Relaxed surfaces of Y2Zr2Sc2B11Be (P-6m2)

Miller indices refer to the conventional cell with roughly a = 3.2 Å, c = 21.9 Å. A slab's termination, or an adsorbate's site, needn't be the most stable one. Unless it was free, the lattice is the bulk crystal's, which may come from another functional.

A (0001) slab (22 B, 2 Be, 4 Sc, 4 Y and 4 Zr atoms), relaxed in r2SCAN with the first 22 atoms held:
36
Lattice="3.2299 0 0 0 5.5944 0 0 0 37.3111" pbc="T T F"
B 1.615 0.932 13.518
B 0 1.865 13.518
B 0 3.73 13.518
B 1.615 4.662 13.518
Zr 0 0 15.267
Zr 1.615 2.797 15.267
B 1.615 0.932 17.026
B 0 1.865 17.045
B 0 3.73 17.026
B 1.615 4.662 17.045
Sc 0 0 18.801
Sc 1.615 2.797 18.801
B 1.615 0.932 20.6
Be 0 1.865 20.6
B 0 3.73 20.6
Be 1.615 4.662 20.6
Sc 0 0 22.4
Sc 1.615 2.797 22.4
B 1.615 0.932 24.175
B 0 1.865 24.155
B 0 3.73 24.175
B 1.615 4.662 24.155
Y 0 0 7.841
B 1.615 1.007 9.569
B 0 1.876 9.595
B 0 3.719 9.595
B 1.615 4.587 9.569
Y 0 0 11.528
Y 1.615 2.797 11.56
Zr 1.615 2.798 25.95
Zr 0 5.594 25.936
B 1.615 0.923 27.659
B 0 1.837 27.68
B 0 3.757 27.682
B 1.615 4.672 27.659
Y 1.615 2.799 29.49

A (0001) slab (11 B, 1 Be, 2 Sc, 2 Y and 2 Zr atoms), relaxed in r2SCAN with the first 9 atoms held:
18
Lattice="3.2299 0 0 -1.615 2.7972 0 0 0 35.5117" pbc="T T F"
Zr 0 0 12.983
B 1.615 0.932 14.732
B 0 1.865 14.732
Y 0 0 16.711
B 1.615 0.932 18.656
B 0 1.865 18.656
Y 0 0 20.6
B 1.615 0.932 22.579
B 0 1.865 22.579
Be 0 1.865 7.524
B 1.615 0.932 7.947
Sc 0 0 9.405
B 1.615 0.932 11.23
B 0 1.865 11.242
Zr 0 0 24.328
B 1.615 0.932 26.107
B 0 1.865 26.107
Sc 0 0 27.775

A (10-16) slab (55 B, 5 Be, 10 Sc, 10 Y and 10 Zr atoms), relaxed in r2SCAN with the first 26 atoms held:
90
Lattice="3.2299 0 0 0 27.6796 0 0 0 25.248" pbc="T T F"
B 1.615 2.533 10.771
B 0 16.373 10.771
B 0 25.674 10.828
B 1.615 21.189 10.925
B 1.615 10.426 12.099
B 0 5.925 12.185
Be 1.615 1.402 12.253
B 0 15.242 12.253
B 0 24.559 12.322
B 1.615 20.058 12.408
Zr 1.615 7.905 12.521
Sc 0 3.398 12.603
Y 0 12.565 12.557
Sc 1.615 26.52 12.645
Y 1.615 17.354 12.691
Zr 0 22.014 12.727
B 0 9.861 12.84
B 1.615 5.375 12.938
B 0 0.837 12.995
B 1.615 14.677 12.995
B 0 19.493 13.149
B 1.615 23.978 13.052
B 0 8.73 14.323
B 1.615 4.229 14.409
B 1.615 13.546 14.478
Be 0 27.386 14.478
Be 1.615 4.709 7.748
B 1.615 13.831 7.929
B 0 9.419 8.004
Y 0 16.037 7.975
Sc 1.615 2.1 8.077
Zr 1.615 11.268 8.112
B 0 18.72 8.065
Y 1.615 20.843 8.08
B 0 0.252 8.154
Sc 0 6.897 8.229
B 1.615 23.559 8.204
Zr 0 25.37 8.313
B 0 4.327 8.361
B 0 13.282 8.385
B 1.615 18.166 8.541
B 1.615 8.816 8.555
B 1.615 27.344 8.647
B 0 22.942 8.774
Be 0 3.122 9.882
B 0 12.097 9.897
B 1.615 7.615 9.983
B 1.615 16.908 10.02
B 1.615 26.223 10.126
B 0 21.743 10.179
Sc 1.615 5.122 10.32
Zr 0 9.584 10.375
Y 1.615 14.297 10.367
Sc 0 0.553 10.48
Y 0 19.087 10.5
B 1.615 11.544 10.61
Zr 1.615 23.695 10.573
B 0 7.057 10.722
B 1.615 22.865 14.539
B 0 18.373 14.638
Zr 0 6.23 14.673
Y 1.615 10.833 14.746
Sc 1.615 1.705 14.774
Y 0 15.622 14.881
Zr 1.615 20.334 14.875
Sc 0 24.807 14.904
B 0 3.707 15.137
B 1.615 8.18 15.073
B 0 13.012 15.229
B 0 22.286 15.26
B 1.615 17.822 15.353
B 1.615 26.855 15.353
B 1.615 6.973 16.474
B 0 2.548 16.627
B 0 11.752 16.705
B 0 21.096 16.685
Zr 1.615 4.547 16.938
B 1.615 16.636 16.865
Be 1.615 25.627 16.884
B 0 6.362 17.046
Sc 0 0.028 17.109
B 1.615 2.002 17.116
Zr 0 18.657 17.139
Sc 1.615 23.055 17.137
Y 0 9.079 17.172
B 1.615 11.197 17.183
B 1.615 20.492 17.248
Y 1.615 13.883 17.275
B 0 16.086 17.322
B 0 24.887 17.317

A (1 1 -2 12) slab (99 B, 9 Be, 18 Sc, 18 Y and 18 Zr atoms), relaxed in r2SCAN:
162
Lattice="5.5944 0 0 0 29.3266 0 0 0 25.3341" pbc="T T F"
Y 2.801 16.249 7.604
Be 1.968 3.915 7.657
Sc 2.763 1.367 7.79
B 3.676 4.431 7.768
Sc 2.868 6.647 7.791
Zr 2.809 11.212 7.827
Y 2.794 21.43 7.836
B 1.997 13.51 7.923
B 3.61 13.51 7.926
B 1.999 18.63 8.019
B 3.601 18.625 8.021
B 1.969 8.905 8.052
B 3.656 8.915 8.052
Zr 2.785 26.092 8.096
B 1.955 28.41 8.214
B 3.603 28.399 8.194
B 1.945 23.816 8.3
B 3.639 23.816 8.297
Be 4.59 3.018 8.719
B 0.906 2.947 8.823
Y 0.006 15.044 8.819
Sc 5.566 0.393 8.93
Zr 0.009 10.112 8.948
B 0.925 12.483 8.885
B 4.686 12.481 8.881
B 0.911 17.613 8.948
B 4.691 17.613 8.947
Sc 5.587 5.403 8.956
B 0.961 7.792 8.995
B 4.663 7.81 9.012
Y 0.001 20.158 8.998
B 0.946 22.699 9.243
B 4.64 22.7 9.244
Zr 5.587 25.003 9.208
B 0.911 27.338 9.155
B 4.654 27.354 9.173
B 3.743 1.832 10.058
Be 1.825 1.87 10.078
Sc 2.784 4.331 10.129
B 1.883 11.456 10.148
B 3.726 11.454 10.149
B 1.868 6.698 10.16
B 3.736 6.706 10.175
Y 2.804 14.035 10.24
B 1.877 16.527 10.156
B 3.727 16.526 10.156
Zr 2.804 9.081 10.29
Y 2.8 19.106 10.347
B 1.86 21.601 10.401
B 3.732 21.599 10.397
B 3.712 26.339 10.42
B 1.863 26.352 10.436
Sc 2.784 28.749 10.392
Zr 2.792 23.975 10.539
Sc 5.582 3.223 11.291
B 0.934 5.616 11.326
B 4.661 5.6 11.314
B 0.924 10.383 11.33
B 4.682 10.387 11.333
B 0.945 0.8 11.412
Be 4.678 0.81 11.37
Zr 0.006 7.995 11.373
Y 0.006 12.93 11.384
B 0.914 15.453 11.396
B 4.692 15.452 11.395
Y 0.005 17.985 11.447
Sc 5.581 27.682 11.5
B 0.926 20.52 11.574
B 4.672 20.522 11.577
Zr 5.592 22.885 11.612
B 0.915 25.279 11.608
B 4.666 25.293 11.623
Sc 2.788 2.151 12.5
B 1.85 4.526 12.484
B 3.739 4.542 12.499
Zr 2.8 6.936 12.546
B 1.851 9.32 12.56
B 3.752 9.321 12.56
Y 2.802 11.863 12.664
B 1.863 14.386 12.667
B 3.743 14.386 12.667
Y 2.802 16.909 12.67
Be 1.842 29.049 12.667
B 3.779 29.049 12.667
B 1.851 19.452 12.774
B 3.752 19.451 12.774
Zr 2.8 21.836 12.788
B 1.85 24.246 12.85
B 3.739 24.23 12.835
Sc 2.788 26.621 12.834
B 0.915 3.493 13.726
B 4.666 3.479 13.711
Zr 5.592 5.887 13.722
Sc 5.581 1.09 13.834
B 4.672 8.25 13.757
B 0.926 8.252 13.76
Y 0.005 10.787 13.887
B 0.914 13.319 13.938
B 4.692 13.32 13.939
Y 0.006 15.843 13.95
B 0.945 27.972 13.922
B 0.924 18.389 14.004
B 4.682 18.386 14.001
Zr 0.006 20.778 13.961
B 0.934 23.157 14.008
B 4.661 23.172 14.02
Sc 5.582 25.549 14.043
Be 4.678 27.962 13.964
Zr 2.792 4.797 14.795
Sc 2.784 0.023 14.942
B 1.863 2.42 14.898
B 3.712 2.433 14.914
B 1.86 7.171 14.933
B 3.732 7.173 14.937
Y 2.8 9.666 14.987
Zr 2.804 19.691 15.044
Y 2.804 14.737 15.094
B 1.877 12.246 15.178
B 3.727 12.246 15.178
B 1.883 17.316 15.186
B 3.726 17.318 15.185
B 1.868 22.074 15.174
B 3.736 22.066 15.159
Sc 2.784 24.442 15.205
Be 1.825 26.902 15.256
B 3.743 26.94 15.276
Zr 5.587 3.769 16.126
B 0.946 6.073 16.091
B 4.64 6.072 16.09
B 0.911 1.434 16.179
B 4.654 1.418 16.161
Y 0.001 8.614 16.336
B 0.961 20.981 16.339
B 4.663 20.962 16.322
B 0.911 11.159 16.386
B 4.691 11.159 16.387
B 0.925 16.289 16.45
Zr 0.009 18.66 16.386
Sc 5.587 23.37 16.378
Sc 5.566 28.379 16.404
Y 0.006 13.728 16.515
B 4.686 16.291 16.453
B 0.906 25.826 16.511
Be 4.59 25.754 16.615
B 1.945 4.956 17.035
B 3.639 4.956 17.038
B 1.955 0.362 17.12
B 3.603 0.373 17.14
Zr 2.785 2.68 17.238
B 1.999 10.142 17.315
B 3.601 10.147 17.313
B 1.969 19.867 17.282
B 3.656 19.857 17.282
B 1.997 15.262 17.411
B 3.61 15.262 17.408
Y 2.794 7.342 17.498
Zr 2.809 17.56 17.508
Sc 2.868 22.125 17.543
Sc 2.763 27.405 17.545
B 3.676 24.341 17.566
Y 2.801 12.523 17.73
Be 1.968 24.857 17.677

A (11-21) slab (77 B, 7 Be, 14 Sc, 14 Y and 14 Zr atoms), relaxed in r2SCAN with the first 48 atoms held:
126
Lattice="5.5944 0 0 2.7972 22.0703 0 0 0 26.4427" pbc="T T F"
B 1.865 14.285 11.131
B 3.73 14.305 11.133
Zr 5.594 16.058 11.261
B 3.73 17.803 11.389
B 7.459 17.803 11.389
Y 5.594 19.776 11.534
B 3.73 21.716 11.677
B 7.459 21.716 11.677
Y 2.797 1.585 11.819
B 0.932 3.558 11.964
B 4.662 3.559 11.964
Zr 2.797 5.303 12.092
B 0.932 7.057 12.22
B 4.662 7.076 12.222
Sc 2.797 8.827 12.35
Be 4.662 10.622 12.482
B 6.527 10.622 12.482
Sc 2.797 12.416 12.614
B 4.662 14.167 12.742
B 6.527 14.186 12.743
Zr 2.797 15.94 12.872
B 4.662 17.684 13
B 6.527 17.685 13
Y 2.797 19.658 13.145
B 4.662 21.598 13.287
B 6.527 21.598 13.287
Y 5.594 1.467 13.429
B 1.865 3.44 13.574
B 3.73 3.44 13.574
Zr 5.594 5.185 13.702
B 3.73 6.938 13.831
B 1.865 6.958 13.832
Sc 5.594 8.709 13.961
Be 1.865 10.503 14.092
B 3.73 10.503 14.092
Sc 5.594 12.298 14.224
B 1.865 14.049 14.353
B 3.73 14.068 14.354
Zr 5.594 15.822 14.483
B 3.73 17.567 14.611
B 7.459 17.566 14.611
Y 5.594 19.54 14.756
B 3.73 21.479 14.898
B 7.459 21.479 14.898
Y 2.797 1.349 15.04
B 0.932 3.322 15.185
B 4.662 3.322 15.185
Zr 2.797 5.066 15.313
Sc 5.698 13.008 7.715
Zr 5.601 16.276 8.024
Y 5.596 19.963 8.048
B 1.958 14.556 8.081
B 3.701 14.569 8.086
B 2.484 10.89 8.219
Y 2.797 1.919 8.344
Be 5.676 8.853 8.335
B 3.646 18.025 8.347
B 7.558 18.029 8.351
B 3.606 21.941 8.646
B 7.585 21.942 8.647
B 6.547 10.684 8.762
B 0.853 3.813 8.911
B 4.744 3.813 8.911
Zr 2.797 5.486 8.879
Be 4.523 10.772 8.883
Sc 2.79 8.777 9.047
B 4.741 7.349 9.183
B 6.469 7.332 9.193
Sc 2.849 12.784 9.449
B 4.7 14.439 9.545
B 6.536 14.442 9.554
Zr 2.808 16.185 9.678
B 4.694 17.932 9.766
B 6.504 17.931 9.767
Y 2.799 19.881 9.907
B 4.705 21.842 9.983
B 6.486 21.842 9.983
Y 5.596 1.733 10.184
B 1.888 3.665 10.353
B 3.709 3.663 10.353
Zr 5.596 5.426 10.494
B 3.719 7.129 10.644
B 1.88 7.138 10.655
Be 1.885 10.703 10.679
B 3.761 10.71 10.73
Sc 5.556 8.984 10.812
Sc 5.574 12.515 10.954
B 0.945 6.825 15.395
B 4.672 6.832 15.398
Sc 2.806 8.563 15.567
Be 4.619 10.393 15.783
Sc 2.779 12.195 15.824
B 6.532 10.459 15.858
B 4.669 13.938 15.935
B 6.497 13.959 15.951
Zr 2.788 15.709 16.067
B 4.685 17.447 16.23
B 6.498 17.449 16.235
Y 2.796 19.398 16.384
B 4.705 21.355 16.591
B 6.486 21.356 16.59
Y 5.598 1.248 16.673
B 1.898 3.197 16.806
B 3.714 3.198 16.804
Zr 5.612 4.951 16.895
B 1.905 6.702 17.012
B 3.743 6.681 16.998
Sc 5.619 8.466 17.142
Be 2.039 10.316 17.376
B 1.935 13.826 17.366
B 3.633 13.855 17.372
B 3.817 10.053 17.484
Sc 5.461 12.108 17.556
Zr 5.568 15.562 17.701
B 3.642 17.331 17.657
B 7.546 17.335 17.652
B 3.607 21.254 17.93
B 7.583 21.257 17.929
B 0.855 3.114 18.231
B 4.761 3.116 18.229
Y 5.592 19.208 18.235
Y 2.802 1.167 18.526
Zr 2.821 4.84 18.521
B 0.886 6.637 18.45
B 4.774 6.61 18.453
Sc 2.935 8.164 18.796
